Relaxed structures from a DFT study of the etch step (*O)2SiF2 + CH3F(g) → (*O)SiF3 + *OCH3 (CH3F breaking the Si-O back bond) on α-quartz SiO2(0001) with 9.7 F per nm²

They can include metastable forms, forms that only their symmetry keeps from distorting, and reference structures, such as a clean host or a free molecule. Many lattices were held, and may come from another functional. Learned potentials proposed many of the starting structures, and made any amorphous part.

A slab (1 C, 15 F, 17 H, 70 O and 35 Si atoms), relaxed in r2SCAN+rVV10 with the first 56 atoms held:
138
Lattice="12.8783 0 0 -6.4392 11.153 0 0 0 25" pbc="T T F"
O 4.898 0.035 6
H 0.004 0.703 6.009
O 0.299 1.628 6
H 8.283 2.296 6.009
O 8.578 3.222 6
H 3.683 3.89 6.009
O 3.978 4.815 6
H -0.916 5.483 6.009
O -0.621 6.408 6
H 7.363 7.076 6.009
O 7.658 8.001 6
H 2.764 8.669 6.009
O 3.058 9.595 6
H -1.836 10.263 6.009
H 6.634 0.006 6.192
H 2.035 1.599 6.192
H 10.314 3.192 6.192
H 5.714 4.786 6.192
H 1.115 6.379 6.192
H -3.484 7.972 6.192
H 4.794 9.565 6.192
O 7.541 0.274 6.441
O 2.942 1.867 6.441
O -1.658 3.46 6.441
O 6.621 5.054 6.441
O 2.022 6.647 6.441
O -2.578 8.24 6.441
O 5.701 9.833 6.441
Si 4.106 0.968 7.098
Si -0.493 2.562 7.098
Si 7.786 4.155 7.098
Si 3.186 5.748 7.098
Si -1.413 7.342 7.098
Si 6.866 8.935 7.098
Si 2.267 10.528 7.098
O 9.677 0.514 7.697
O 5.077 2.107 7.697
O 0.478 3.7 7.697
O 8.757 5.293 7.697
O 4.157 6.887 7.697
O -0.442 8.48 7.697
O -5.042 10.073 7.697
O -0.869 1.538 8.291
O 7.41 3.131 8.291
O 2.81 4.724 8.291
O -1.789 6.317 8.291
O 6.49 7.911 8.291
O 1.891 9.504 8.291
O -2.709 11.097 8.291
Si 10.744 0.739 8.89
Si 6.144 2.333 8.89
Si 1.545 3.926 8.89
Si -3.054 5.519 8.89
Si 5.224 7.113 8.89
Si 0.625 8.706 8.89
Si -3.974 10.299 8.89
O -3.442 8.885 9.45
O 6.581 0.907 9.501
O 10.34 4.107 9.473
O 5.724 5.697 9.466
O 1.128 7.298 9.483
O 4.819 10.484 9.49
O 2.022 2.535 9.573
O 10.045 1.582 10.084
O 5.461 3.177 10.088
O 0.823 4.772 10.068
O 9.147 6.359 10.093
O 4.508 7.94 10.076
O -0.103 9.526 10.081
O -4.653 11.141 10.097
Si 10.014 3.081 10.677
Si 5.409 4.675 10.676
Si 0.794 6.261 10.676
Si -3.773 7.871 10.661
Si 4.46 9.437 10.671
Si -0.173 11.015 10.696
Si 1.738 1.46 10.762
O 7.618 8.156 11.208
O 2.979 9.73 11.232
O 8.554 3.386 11.291
O 3.946 4.928 11.299
O -0.66 6.541 11.315
O 4.825 0.083 11.392
O 0.277 1.688 11.424
O 7.378 0.067 11.844
O 6.511 4.925 11.832
O 1.897 6.445 11.84
O -2.693 8.091 11.844
O -1.771 3.273 11.854
O 5.507 9.578 11.89
O 2.83 1.626 11.955
Si 7.844 4.267 12.446
Si 6.884 8.914 12.426
Si 2.272 10.55 12.429
Si -0.5 2.562 12.543
Si 3.2 5.747 12.475
Si -1.376 7.415 12.472
Si 4.181 0.995 12.57
O 9.661 0.577 12.978
O 5.221 2.178 12.982
O 8.826 5.421 13
O -5.037 10.053 13.037
O 0.475 3.698 13.146
O 4.158 6.89 13.088
O -0.361 8.533 13.058
O 6.54 7.847 13.596
O 1.976 9.536 13.65
O 7.482 3.323 13.7
O 2.822 4.732 13.671
O -1.773 6.477 13.724
O 11.882 1.643 13.784
O 3.941 0.15 13.93
Si 6.328 2.32 14.152
Si -3.066 5.693 14.245
Si 5.302 7.045 14.208
Si 0.804 8.585 14.175
Si 10.53 0.931 14.28
Si 1.606 3.89 14.274
F 7.002 0.926 14.444
C -5.391 10.457 14.374
H 1.354 0.336 14.509
F 1.375 7.148 14.47
H 6.415 10.387 14.543
F 2.167 2.493 14.738
F 5.799 5.63 14.685
F 10.302 4.349 14.887
H -4.903 9.8 15.094
F 4.433 10.774 15.078
F 9.714 1.833 15.262
F 9.055 6.516 15.342
F 5.638 2.809 15.468
F 0.992 4.574 15.539
F 4.72 7.792 15.456
F 0.243 9.108 15.536
F -2.589 9.262 15.473
Si -2.456 10.826 15.459
F 5.302 0.092 16.18
F 2.842 0.291 16.335
